Relaxed structures from a DFT study of Rh on In's site in In2O3 (Ia-3)

They can include metastable forms and reference structures, such as a clean host or a free molecule. Learned potentials proposed many of the starting structures, and made any amorphous part.

A periodic cell (In63O96Rh, charge +2, net moment 2 μB), relaxed in HSE06:
160
Lattice="-10.1395 0 10.1395 -10.1395 0 -10.1395 0 -10.1395 -10.1395" pbc="T T T"
O -9.066 -9.002 -16.769
O -11.976 -8.808 -16.494
In -10.107 -7.567 -15.548
In -7.616 -9.8 -15.198
O -13.617 -8.958 -14.104
O -11.254 -6.643 -14.062
O -9.031 -8.573 -14.023
O -6.265 -9.022 -13.642
In -12.67 -7.614 -12.671
In -7.605 -7.604 -12.674
In -10.476 -5.06 -12.671
O -11.329 -9.022 -11.703
O -8.946 -6.186 -11.707
O -14.092 -8.579 -11.341
O -3.957 -8.565 -11.286
O -6.18 -6.636 -11.325
O -11.701 -6.263 -11.279
O -11.258 -3.503 -11.333
O -8.56 -8.943 -11.249
In -10.129 -7.606 -10.479
In -7.595 -5.409 -10.15
In -12.673 -9.798 -10.134
In -2.547 -9.785 -10.144
In -12.676 -4.728 -10.146
In -15.209 -7.606 -9.798
In -5.104 -7.642 -9.8
In -10.125 -2.546 -9.809
O -16.783 -8.954 -9.017
O -6.601 -8.959 -9.005
O -13.641 -6.264 -9.029
O -8.56 -3.883 -9.021
O -14.088 -3.502 -8.953
O -11.699 -1.16 -9.034
O -11.248 -8.57 -8.944
O -1.229 -8.478 -8.879
O -8.97 -6.637 -8.947
O -3.235 -6.401 -8.854
O -14.02 -9.025 -8.571
O -16.412 -6.189 -8.578
O -6.145 -6.207 -8.579
O -11.325 -3.93 -8.573
O -8.938 -1.111 -8.585
O -3.805 -8.913 -8.464
In -10.485 -0.011 -7.661
In -10.483 -10.137 -7.597
In -5.42 -10.138 -7.57
In -17.753 -7.605 -7.621
In -12.675 -7.604 -7.604
In -7.597 -7.604 -7.587
Rh -2.536 -7.604 -7.604
In -14.867 -5.072 -7.612
In -9.794 -5.066 -7.602
In -12.678 -2.532 -7.616
In -7.605 -2.535 -7.604
In -4.726 -5.058 -7.548
O -1.266 -6.295 -6.745
O -8.939 -9.02 -6.63
O -11.33 -6.184 -6.638
O -16.41 -3.96 -6.64
O -6.273 -3.959 -6.624
O -14.022 -1.118 -6.65
O -16.38 -8.572 -6.261
O -6.177 -8.561 -6.256
O -3.843 -6.731 -6.33
O -14.103 -6.639 -6.265
O -9.045 -3.482 -6.269
O -11.27 -1.457 -6.262
O -11.709 -8.945 -6.18
O -8.567 -6.255 -6.191
O -18.749 -6.25 -6.204
O -13.638 -3.867 -6.193
O -3.512 -3.909 -6.174
O -6.651 -1.186 -6.188
In -10.141 -7.603 -5.41
In -15.223 -2.552 -5.415
In -5.086 -2.523 -5.399
In -7.614 -9.799 -5.057
In -12.678 -5.411 -5.075
In -2.525 -5.424 -5.065
In -17.75 -4.72 -5.071
In -7.618 -4.722 -5.058
In -12.73 -0.375 -5.061
In -15.222 -7.603 -4.73
In -5.061 -7.634 -4.721
In -10.145 -2.513 -4.731
O -16.79 -6.266 -3.96
O -6.624 -6.271 -3.968
O -11.708 -3.86 -3.966
O -1.561 -3.886 -3.961
O -13.649 -8.946 -3.929
O -9.028 -8.571 -3.866
O -11.259 -6.63 -3.868
O -16.328 -3.51 -3.875
O -6.191 -3.503 -3.875
O -14.114 -1.577 -3.872
O -3.953 -1.566 -3.875
O -8.583 -1.188 -3.95
O -3.877 -6.204 -3.55
O -6.255 -9.031 -3.501
O -14.021 -6.187 -3.506
O -19.086 -3.954 -3.507
O -8.948 -3.943 -3.51
O -11.349 -1.1 -3.516
In -10.48 -5.058 -2.551
In -9.799 -10.136 -2.523
In -12.681 -7.595 -2.538
In -7.605 -7.604 -2.535
In -15.551 -5.068 -2.543
In -5.412 -5.073 -2.546
In -17.743 -2.535 -2.538
In -12.675 -2.535 -2.535
In -7.607 -2.534 -2.531
In -2.536 -2.535 -2.535
In -14.871 -0.011 -2.518
In -9.799 -0.001 -2.526
In -4.735 -0.009 -2.538
O -8.956 -6.178 -1.569
O -14.001 -3.969 -1.553
O -3.873 -3.96 -1.58
O -16.402 -1.126 -1.559
O -6.265 -1.116 -1.563
O -11.334 -9.005 -1.519
O -6.183 -6.638 -1.203
O -11.236 -3.492 -1.198
O -19.16 -1.567 -1.195
O -9.023 -1.559 -1.194
O -8.587 -8.938 -1.101
O -11.733 -6.251 -1.105
O -16.767 -3.881 -1.12
O -6.632 -3.875 -1.121
O -13.643 -1.209 -1.103
O -3.51 -1.183 -1.108
In -10.15 -7.575 -0.348
In -15.205 -2.556 -0.338
In -5.074 -2.54 -0.345
In -7.597 -5.41 -0.012
In -12.621 -4.694 -0.008
In -17.732 -0.347 -0.011
In -7.6 -0.349 0.002
In -10.128 -2.517 0.346
O -8.573 -3.877 1.106
O -11.713 -1.203 1.124
O -9.034 -6.648 1.187
O -14.08 -3.612 1.193
O -16.306 -1.587 1.2
O -6.172 -1.555 1.204
O -11.328 -3.951 1.581
O -8.941 -1.109 1.571
In -9.791 -5.071 2.501
In -12.672 -2.538 2.547
In -7.605 -2.535 2.535
In -15.557 -0.003 2.533
O -14.025 -1.139 3.504
O -9.039 -3.515 3.866
O -11.263 -1.568 3.884
O -6.638 -1.193 3.965
In -12.674 -0.341 5.077
In -10.137 -2.529 5.415
O -8.579 -1.194 6.191
O -11.338 -1.109 6.65

A periodic cell (In63O96Rh, charge +1, net moment 1 μB), relaxed in HSE06:
160
Lattice="-10.1395 0 10.1395 -10.1395 0 -10.1395 0 -10.1395 -10.1395" pbc="T T T"
In -10.503 -10.131 -17.773
O -8.99 -9.024 -16.77
O -11.824 -8.884 -16.461
In -10.148 -7.627 -15.571
In -7.609 -9.801 -15.201
O -13.629 -8.952 -14.099
O -11.256 -6.643 -14.071
O -9.034 -8.579 -14.018
O -6.263 -9.023 -13.637
In -12.672 -7.611 -12.68
In -7.605 -7.605 -12.674
In -10.481 -5.067 -12.683
O -11.329 -9.02 -11.706
O -8.948 -6.186 -11.711
O -14.092 -8.576 -11.339
O -3.955 -8.566 -11.277
O -6.177 -6.631 -11.33
O -11.705 -6.263 -11.283
O -11.256 -3.504 -11.336
O -8.561 -8.943 -11.245
In -10.136 -7.605 -10.484
In -12.674 -9.797 -10.138
In -2.537 -9.779 -10.129
In -7.602 -5.408 -10.147
In -12.675 -4.728 -10.147
In -15.21 -7.608 -9.797
In -5.063 -7.582 -9.777
In -10.134 -2.537 -9.802
O -16.779 -8.95 -9.019
O -6.574 -8.948 -9.015
O -13.642 -6.265 -9.029
O -8.57 -3.877 -9.023
O -11.705 -1.176 -9.033
O -11.253 -8.571 -8.946
O -1.209 -8.489 -8.894
O -9.001 -6.637 -8.95
O -3.386 -6.325 -8.887
O -14.091 -3.505 -8.949
O -14.017 -9.026 -8.572
O -16.41 -6.19 -8.571
O -6.221 -6.185 -8.578
O -11.331 -3.944 -8.576
O -8.95 -1.107 -8.578
O -3.774 -8.915 -8.442
In -10.483 -10.137 -7.601
In -5.41 -10.127 -7.576
In -17.751 -7.609 -7.607
In -12.675 -7.605 -7.604
In -7.599 -7.6 -7.602
Rh -2.536 -7.605 -7.604
In -14.867 -5.072 -7.608
In -9.795 -5.067 -7.604
In -4.708 -5.078 -7.575
In -12.675 -2.535 -7.611
In -7.605 -2.535 -7.604
O -1.297 -6.294 -6.767
O -14.022 -1.116 -6.653
O -8.941 -9.019 -6.638
O -11.333 -6.183 -6.637
O -16.413 -3.961 -6.637
O -6.261 -3.963 -6.631
O -16.349 -8.572 -6.259
O -6.186 -8.563 -6.26
O -3.863 -6.72 -6.315
O -14.097 -6.638 -6.263
O -9.033 -3.493 -6.266
O -11.266 -1.515 -6.262
O -11.709 -8.944 -6.18
O -18.776 -6.262 -6.193
O -8.571 -6.259 -6.19
O -13.643 -3.871 -6.189
O -3.506 -3.894 -6.176
O -6.641 -1.192 -6.186
In -10.141 -7.601 -5.412
In -15.218 -2.544 -5.414
In -5.077 -2.533 -5.406
In -7.612 -9.796 -5.063
In -12.677 -5.412 -5.07
In -2.534 -5.43 -5.079
In -17.759 -4.729 -5.074
In -7.61 -4.724 -5.066
In -12.701 -0.342 -5.084
In -15.215 -7.604 -4.725
In -5.057 -7.624 -4.732
In -10.144 -2.522 -4.729
O -16.789 -6.266 -3.964
O -6.627 -6.27 -3.966
O -11.708 -3.868 -3.958
O -1.565 -3.888 -3.964
O -8.576 -1.195 -3.95
O -13.645 -8.946 -3.926
O -9.028 -8.572 -3.871
O -11.259 -6.634 -3.87
O -16.33 -3.509 -3.878
O -6.188 -3.504 -3.874
O -14.1 -1.568 -3.882
O -3.955 -1.566 -3.872
O -6.258 -9.027 -3.505
O -14.021 -6.189 -3.503
O -3.878 -6.195 -3.537
O -19.087 -3.953 -3.508
O -8.948 -3.95 -3.507
O -11.343 -1.101 -3.515
In -9.798 -10.137 -2.526
In -12.678 -7.598 -2.529
In -7.605 -7.605 -2.535
In -15.555 -5.066 -2.541
In -10.483 -5.062 -2.539
In -5.412 -5.072 -2.543
In -17.744 -2.533 -2.538
In -12.675 -2.535 -2.535
In -7.607 -2.537 -2.531
In -2.536 -2.535 -2.535
In -14.867 -0.008 -2.53
In -9.796 -0.004 -2.528
In -4.73 -0.003 -2.525
O -8.952 -6.182 -1.564
O -14.007 -3.969 -1.554
O -3.874 -3.957 -1.575
O -16.402 -1.119 -1.562
O -6.264 -1.117 -1.561
O -11.333 -9.014 -1.533
O -6.183 -6.637 -1.199
O -11.25 -3.502 -1.187
O -19.162 -1.565 -1.195
O -9.02 -1.561 -1.191
O -8.584 -8.939 -1.103
O -11.722 -6.257 -1.11
O -16.774 -3.875 -1.119
O -6.631 -3.876 -1.116
O -13.642 -1.202 -1.111
O -3.506 -1.182 -1.105
In -10.154 -7.585 -0.337
In -15.206 -2.547 -0.34
In -5.07 -2.537 -0.342
In -7.599 -5.413 -0.007
In -12.65 -4.728 0.015
In -17.741 -0.346 -0.003
In -7.591 -0.341 0.005
In -10.133 -2.526 0.345
O -8.573 -3.878 1.11
O -11.707 -1.198 1.12
O -9.025 -6.647 1.191
O -14.084 -3.554 1.193
O -16.317 -1.577 1.197
O -6.171 -1.553 1.205
O -11.328 -3.953 1.584
O -8.938 -1.108 1.568
In -9.801 -5.082 2.507
In -12.675 -2.534 2.542
In -7.605 -2.535 2.535
In -15.555 -0.003 2.535
O -14.019 -1.126 3.507
O -9.04 -3.516 3.866
O -11.259 -1.564 3.88
O -6.637 -1.191 3.961
In -12.676 -0.342 5.077
In -10.14 -2.532 5.412
O -8.579 -1.194 6.187
O -11.337 -1.113 6.645

A periodic cell (In63O96Rh), relaxed in HSE06:
160
Lattice="-10.1395 0 10.1395 -10.1395 0 -10.1395 0 -10.1395 -10.1395" pbc="T T T"
In -10.51 -10.115 -17.764
O -8.957 -9.031 -16.778
O -11.769 -8.901 -16.406
In -10.165 -7.624 -15.579
In -7.611 -9.797 -15.208
O -13.634 -8.947 -14.091
O -9.034 -8.575 -14.022
O -11.249 -6.638 -14.026
O -6.266 -9.024 -13.642
In -12.673 -7.602 -12.677
In -7.605 -7.604 -12.674
In -10.483 -5.069 -12.68
O -11.333 -9.021 -11.704
O -8.945 -6.185 -11.706
O -8.569 -8.944 -11.252
O -14.092 -8.572 -11.335
O -3.962 -8.57 -11.322
O -6.177 -6.634 -11.326
O -11.706 -6.262 -11.261
O -11.255 -3.502 -11.335
In -10.138 -7.604 -10.484
In -12.674 -9.796 -10.14
In -2.556 -9.769 -10.115
In -7.6 -5.412 -10.14
In -12.674 -4.725 -10.141
In -15.21 -7.606 -9.796
In -5.046 -7.585 -9.769
In -10.14 -2.529 -9.797
O -16.775 -8.947 -9.021
O -6.61 -8.944 -9.021
O -13.643 -6.264 -9.025
O -8.573 -3.874 -9.024
O -11.709 -1.183 -9.031
O -11.254 -8.572 -8.945
O -1.199 -8.51 -8.9
O -9.019 -6.636 -8.947
O -3.442 -6.308 -8.941
O -14.092 -3.504 -8.947
O -14.016 -9.026 -8.572
O -16.406 -6.187 -8.572
O -6.254 -6.178 -8.571
O -11.333 -3.948 -8.573
O -8.953 -1.106 -8.575
O -3.832 -8.942 -8.511
In -5.394 -10.116 -7.595
In -17.748 -7.607 -7.602
In -12.675 -7.604 -7.604
In -7.602 -7.602 -7.607
Rh -2.536 -7.605 -7.604
In -14.866 -5.069 -7.606
In -9.795 -5.067 -7.605
In -4.701 -5.094 -7.585
In -12.673 -2.532 -7.607
In -7.605 -2.535 -7.604
O -1.24 -6.267 -6.698
O -8.945 -9.021 -6.637
O -11.335 -6.183 -6.637
O -16.407 -3.956 -6.636
O -6.258 -3.963 -6.634
O -14.018 -1.118 -6.645
O -16.331 -8.573 -6.262
O -6.189 -8.563 -6.262
O -3.873 -6.698 -6.308
O -14.096 -6.637 -6.264
O -9.028 -3.499 -6.264
O -11.258 -1.54 -6.265
O -11.707 -8.945 -6.183
O -18.74 -6.265 -6.187
O -8.575 -6.262 -6.187
O -13.642 -3.874 -6.187
O -3.501 -3.886 -6.177
O -6.638 -1.195 -6.185
In -10.14 -7.603 -5.413
In -15.212 -2.534 -5.415
In -5.071 -2.54 -5.412
In -7.605 -9.794 -5.067
In -12.676 -5.413 -5.069
In -2.516 -5.44 -5.094
In -17.754 -4.729 -5.073
In -7.605 -4.726 -5.07
In -12.684 -0.323 -5.093
In -15.212 -7.605 -4.724
In -5.047 -7.613 -4.746
In -10.144 -2.526 -4.729
O -16.781 -6.264 -3.957
O -6.628 -6.269 -3.965
O -11.707 -3.872 -3.956
O -1.565 -3.883 -3.963
O -8.575 -1.196 -3.952
O -13.644 -8.947 -3.948
O -9.027 -8.573 -3.872
O -11.258 -6.637 -3.874
O -16.326 -3.506 -3.877
O -6.188 -3.504 -3.873
O -14.094 -1.563 -3.881
O -3.956 -1.567 -3.874
O -6.258 -9.023 -3.507
O -14.018 -6.187 -3.504
O -3.875 -6.187 -3.53
O -19.084 -3.953 -3.504
O -8.948 -3.954 -3.506
O -11.34 -1.105 -3.512
In -9.8 -10.135 -2.526
In -12.678 -7.607 -2.531
In -7.605 -7.604 -2.535
In -15.554 -5.07 -2.534
In -10.486 -5.067 -2.534
In -5.411 -5.074 -2.543
In -17.743 -2.532 -2.537
In -12.675 -2.535 -2.535
In -7.608 -2.537 -2.532
In -2.536 -2.535 -2.535
In -14.865 -0.002 -2.535
In -9.797 0 -2.535
In -4.728 0 -2.529
O -8.953 -6.186 -1.562
O -14.01 -3.965 -1.557
O -3.876 -3.957 -1.57
O -16.402 -1.116 -1.564
O -6.267 -1.117 -1.566
O -11.336 -9.022 -1.539
O -6.184 -6.636 -1.197
O -11.257 -3.507 -1.188
O -19.163 -1.565 -1.196
O -9.025 -1.564 -1.192
O -8.583 -8.94 -1.104
O -11.716 -6.262 -1.118
O -16.776 -3.873 -1.117
O -6.634 -3.877 -1.116
O -13.643 -1.197 -1.114
O -3.506 -1.187 -1.106
In -10.164 -7.596 -0.323
In -15.206 -2.543 -0.341
In -5.07 -2.534 -0.343
In -7.606 -5.415 -0.002
In -12.666 -4.746 0.024
In -17.745 -0.343 0.001
In -7.597 -0.341 0.004
In -10.138 -2.535 0.346
O -8.578 -3.882 1.117
O -11.708 -1.195 1.118
O -9.022 -6.646 1.193
O -14.092 -3.53 1.196
O -16.323 -1.57 1.195
O -6.175 -1.557 1.2
O -11.333 -3.951 1.576
O -8.943 -1.114 1.567
In -9.817 -5.093 2.526
In -12.678 -2.538 2.538
In -7.606 -2.535 2.535
In -15.555 -0.002 2.536
In -10.484 0 2.536
O -14.018 -1.121 3.504
O -9.036 -3.512 3.871
O -11.258 -1.565 3.878
O -6.633 -1.188 3.953
In -12.676 -0.345 5.072
In -10.141 -2.535 5.414
O -8.577 -1.192 6.186
O -11.335 -1.112 6.641

A periodic cell (In63O96Rh, charge +2, net moment 2 μB), relaxed in DD-r2SCAN (23.2% exact exchange):
160
Lattice="-10.079 0 10.079 -10.079 0 -10.079 0 -10.079 -10.079" pbc="T T T"
O -9.004 -8.952 -16.669
O -11.89 -8.757 -16.389
In -10.052 -7.529 -15.454
In -7.571 -9.742 -15.108
O -13.535 -8.9 -14.022
O -11.186 -6.602 -13.977
O -8.982 -8.523 -13.935
O -6.231 -8.972 -13.559
In -12.595 -7.566 -12.594
In -7.56 -7.559 -12.598
In -10.412 -5.031 -12.595
O -11.264 -8.97 -11.633
O -8.889 -6.147 -11.637
O -14.011 -8.527 -11.274
O -6.138 -6.596 -11.261
O -11.187 -3.481 -11.268
O -8.509 -8.887 -11.178
O -3.934 -8.517 -11.22
O -11.631 -6.227 -11.209
In -10.069 -7.56 -10.415
In -12.597 -9.74 -10.073
In -2.531 -9.731 -10.085
In -7.549 -5.377 -10.088
In -12.6 -4.701 -10.085
In -10.064 -2.531 -9.751
In -15.119 -7.562 -9.74
In -5.068 -7.59 -9.742
O -16.683 -8.898 -8.965
O -6.558 -8.903 -8.955
O -13.56 -6.229 -8.978
O -8.509 -3.858 -8.97
O -11.628 -1.155 -8.982
O -11.178 -8.519 -8.888
O -8.921 -6.598 -8.892
O -14.005 -3.48 -8.896
O -1.219 -8.425 -8.826
O -3.23 -6.362 -8.807
O -13.934 -8.975 -8.519
O -6.116 -6.167 -8.528
O -16.316 -6.149 -8.525
O -11.259 -3.91 -8.521
O -8.882 -1.101 -8.533
O -3.778 -8.866 -8.41
In -10.42 -10.077 -7.551
In -17.648 -7.56 -7.573
In -12.599 -7.559 -7.559
Rh -2.52 -7.559 -7.559
In -14.779 -5.042 -7.566
In -9.736 -5.037 -7.558
In -12.601 -2.517 -7.568
In -7.56 -2.52 -7.559
In -10.42 -0.011 -7.613
In -7.551 -7.559 -7.544
In -4.7 -5.029 -7.504
O -1.263 -6.253 -6.708
O -8.883 -8.969 -6.592
O -11.265 -6.144 -6.598
O -16.314 -3.94 -6.6
O -6.238 -3.939 -6.584
O -13.934 -1.107 -6.611
O -3.822 -6.694 -6.291
O -16.278 -8.521 -6.225
O -6.136 -8.509 -6.222
O -14.021 -6.6 -6.229
O -18.641 -6.216 -6.162
O -8.516 -6.221 -6.152
O -13.556 -3.842 -6.153
O -8.993 -3.463 -6.233
O -11.198 -1.452 -6.226
O -11.639 -8.89 -6.139
O -3.492 -3.885 -6.136
O -6.611 -1.182 -6.147
In -10.08 -7.557 -5.378
In -15.13 -2.536 -5.382
In -5.056 -2.509 -5.366
In -7.568 -9.741 -5.027
In -12.602 -5.379 -5.044
In -2.51 -5.388 -5.032
In -17.645 -4.694 -5.041
In -7.574 -4.695 -5.027
In -12.65 -0.369 -5.032
In -15.13 -7.559 -4.702
In -5.032 -7.588 -4.691
In -10.085 -2.499 -4.703
O -13.568 -8.892 -3.909
O -16.69 -6.232 -3.939
O -6.586 -6.236 -3.947
O -1.552 -3.859 -3.94
O -11.639 -3.836 -3.945
O -16.227 -3.489 -3.85
O -8.532 -1.184 -3.928
O -8.977 -8.519 -3.841
O -11.188 -6.592 -3.843
O -6.152 -3.483 -3.849
O -14.031 -1.567 -3.847
O -3.933 -1.559 -3.849
O -6.22 -8.98 -3.479
O -3.853 -6.162 -3.528
O -13.935 -6.149 -3.484
O -18.969 -3.933 -3.486
O -8.894 -3.923 -3.488
O -11.283 -1.09 -3.494
In -9.74 -10.076 -2.509
In -12.604 -7.553 -2.523
In -7.56 -7.559 -2.519
In -15.458 -5.038 -2.529
In -10.418 -5.029 -2.535
In -5.38 -5.043 -2.529
In -17.636 -2.52 -2.522
In -12.599 -2.52 -2.519
In -7.563 -2.52 -2.516
In -2.52 -2.52 -2.519
In -14.781 -0.011 -2.503
In -9.741 -0.002 -2.509
In -4.708 -0.009 -2.522
O -8.9 -6.138 -1.559
O -3.848 -3.94 -1.57
O -16.305 -1.117 -1.551
O -6.23 -1.107 -1.553
O -11.267 -8.956 -1.51
O -13.916 -3.95 -1.544
O -6.143 -6.599 -1.197
O -11.168 -3.473 -1.191
O -19.047 -1.557 -1.189
O -8.972 -1.551 -1.188
O -8.534 -8.883 -1.091
O -11.664 -6.219 -1.095
O -16.667 -3.856 -1.11
O -6.593 -3.851 -1.11
O -13.56 -1.204 -1.094
O -3.489 -1.18 -1.098
In -10.088 -7.531 -0.347
In -15.114 -2.541 -0.335
In -5.044 -2.527 -0.342
In -7.552 -5.378 -0.011
In -12.549 -4.67 -0.006
In -17.625 -0.345 -0.011
In -7.554 -0.346 0.003
In -10.069 -2.503 0.344
O -8.522 -3.852 1.097
O -11.643 -1.198 1.115
O -8.984 -6.61 1.184
O -14.001 -3.588 1.188
O -16.206 -1.577 1.195
O -6.132 -1.547 1.199
O -11.265 -3.933 1.573
O -8.885 -1.1 1.562
In -9.733 -5.04 2.488
In -12.598 -2.523 2.53
In -7.56 -2.52 2.52
In -15.463 -0.003 2.52
In -5.387 0 2.553
O -13.94 -1.13 3.483
O -8.988 -3.493 3.841
O -11.194 -1.56 3.858
O -6.598 -1.188 3.944
In -12.599 -0.339 5.047
In -10.076 -2.513 5.382
O -8.527 -1.189 6.151
O -11.272 -1.099 6.611

A periodic cell (In63O96Rh, charge +1, net moment 1 μB), relaxed in DD-r2SCAN (23.2% exact exchange):
160
Lattice="-10.079 0 10.079 -10.079 0 -10.079 0 -10.079 -10.079" pbc="T T T"
In -10.437 -10.071 -17.668
O -8.933 -8.974 -16.67
O -11.752 -8.83 -16.356
In -10.088 -7.582 -15.475
In -7.564 -9.743 -15.111
O -13.547 -8.895 -14.018
O -11.187 -6.602 -13.982
O -8.984 -8.527 -13.932
O -6.229 -8.972 -13.555
In -12.597 -7.564 -12.603
In -7.56 -7.559 -12.598
In -10.418 -5.037 -12.607
O -11.265 -8.969 -11.636
O -8.891 -6.146 -11.641
O -14.011 -8.524 -11.273
O -6.136 -6.592 -11.265
O -11.185 -3.483 -11.271
O -8.511 -8.887 -11.175
O -3.933 -8.517 -11.215
O -11.635 -6.227 -11.21
In -10.076 -7.559 -10.42
In -12.598 -9.739 -10.078
In -2.523 -9.724 -10.07
In -7.556 -5.376 -10.086
In -12.599 -4.701 -10.085
In -15.119 -7.563 -9.738
In -5.032 -7.537 -9.721
In -10.073 -2.522 -9.745
O -16.68 -8.894 -8.967
O -6.537 -8.892 -8.965
O -13.56 -6.23 -8.978
O -8.518 -3.852 -8.972
O -11.635 -1.171 -8.981
O -11.183 -8.519 -8.89
O -8.951 -6.598 -8.894
O -14.009 -3.484 -8.893
O -1.196 -8.442 -8.841
O -3.368 -6.289 -8.841
O -13.932 -8.975 -8.52
O -16.314 -6.151 -8.518
O -6.187 -6.145 -8.527
O -11.265 -3.923 -8.524
O -8.893 -1.098 -8.527
O -3.755 -8.867 -8.396
In -10.42 -10.077 -7.555
In -17.645 -7.563 -7.56
In -12.6 -7.559 -7.559
In -7.554 -7.555 -7.557
Rh -2.521 -7.559 -7.559
In -14.779 -5.042 -7.562
In -9.737 -5.038 -7.559
In -12.598 -2.521 -7.564
In -7.56 -2.52 -7.559
In -5.376 -10.067 -7.532
In -4.683 -5.047 -7.528
O -1.286 -6.251 -6.721
O -8.885 -8.968 -6.599
O -11.268 -6.143 -6.597
O -16.317 -3.94 -6.598
O -6.227 -3.942 -6.591
O -13.935 -1.107 -6.613
O -3.846 -6.677 -6.276
O -16.249 -8.521 -6.223
O -6.145 -8.511 -6.225
O -14.016 -6.599 -6.227
O -18.662 -6.227 -6.152
O -8.52 -6.225 -6.15
O -8.982 -3.472 -6.23
O -11.194 -1.507 -6.227
O -11.639 -8.889 -6.14
O -3.485 -3.869 -6.137
O -13.561 -3.847 -6.149
O -6.602 -1.188 -6.145
In -10.08 -7.556 -5.379
In -15.126 -2.528 -5.381
In -5.047 -2.518 -5.372
In -12.624 -0.34 -5.053
In -7.566 -9.738 -5.033
In -12.601 -5.38 -5.04
In -2.519 -5.395 -5.048
In -17.653 -4.702 -5.043
In -7.566 -4.697 -5.035
In -15.124 -7.56 -4.697
In -5.028 -7.577 -4.704
In -10.084 -2.508 -4.701
O -13.564 -8.892 -3.907
O -16.689 -6.232 -3.942
O -6.588 -6.235 -3.945
O -1.556 -3.861 -3.943
O -11.639 -3.843 -3.937
O -16.229 -3.487 -3.853
O -14.019 -1.559 -3.856
O -8.525 -1.19 -3.929
O -8.977 -8.52 -3.845
O -11.189 -6.595 -3.844
O -6.149 -3.483 -3.848
O -3.935 -1.557 -3.846
O -6.223 -8.976 -3.483
O -3.853 -6.154 -3.514
O -13.935 -6.15 -3.481
O -18.971 -3.932 -3.486
O -8.893 -3.93 -3.484
O -11.278 -1.091 -3.493
In -9.74 -10.076 -2.512
In -12.602 -7.555 -2.514
In -7.56 -7.559 -2.519
In -15.461 -5.036 -2.526
In -10.421 -5.033 -2.523
In -5.38 -5.042 -2.527
In -17.638 -2.518 -2.523
In -12.6 -2.52 -2.519
In -7.562 -2.522 -2.515
In -2.521 -2.52 -2.519
In -14.778 -0.007 -2.515
In -9.738 -0.004 -2.512
In -4.703 -0.003 -2.51
O -8.897 -6.143 -1.555
O -3.849 -3.937 -1.565
O -16.306 -1.11 -1.554
O -6.229 -1.108 -1.552
O -11.267 -8.965 -1.524
O -13.921 -3.948 -1.545
O -6.144 -6.598 -1.193
O -11.181 -3.481 -1.182
O -19.05 -1.556 -1.19
O -8.97 -1.552 -1.185
O -8.532 -8.884 -1.094
O -11.653 -6.223 -1.1
O -16.674 -3.85 -1.109
O -6.593 -3.851 -1.106
O -13.561 -1.197 -1.102
O -3.485 -1.179 -1.095
In -10.092 -7.542 -0.334
In -15.115 -2.532 -0.337
In -5.041 -2.523 -0.339
In -7.555 -5.381 -0.005
In -12.576 -4.7 0.015
In -17.634 -0.343 -0.003
In -7.547 -0.338 0.005
In -10.073 -2.511 0.343
O -8.523 -3.853 1.101
O -11.638 -1.193 1.111
O -8.975 -6.608 1.187
O -14.005 -3.533 1.189
O -16.217 -1.567 1.192
O -6.131 -1.545 1.2
O -11.265 -3.933 1.575
O -8.883 -1.099 1.56
In -9.744 -5.052 2.494
In -12.601 -2.519 2.526
In -7.56 -2.52 2.52
In -15.462 -0.002 2.521
O -13.934 -1.117 3.486
O -8.989 -3.495 3.841
O -11.19 -1.555 3.855
O -6.597 -1.186 3.94
In -12.601 -0.339 5.047
In -10.08 -2.516 5.38
O -8.527 -1.188 6.147
O -11.271 -1.103 6.606
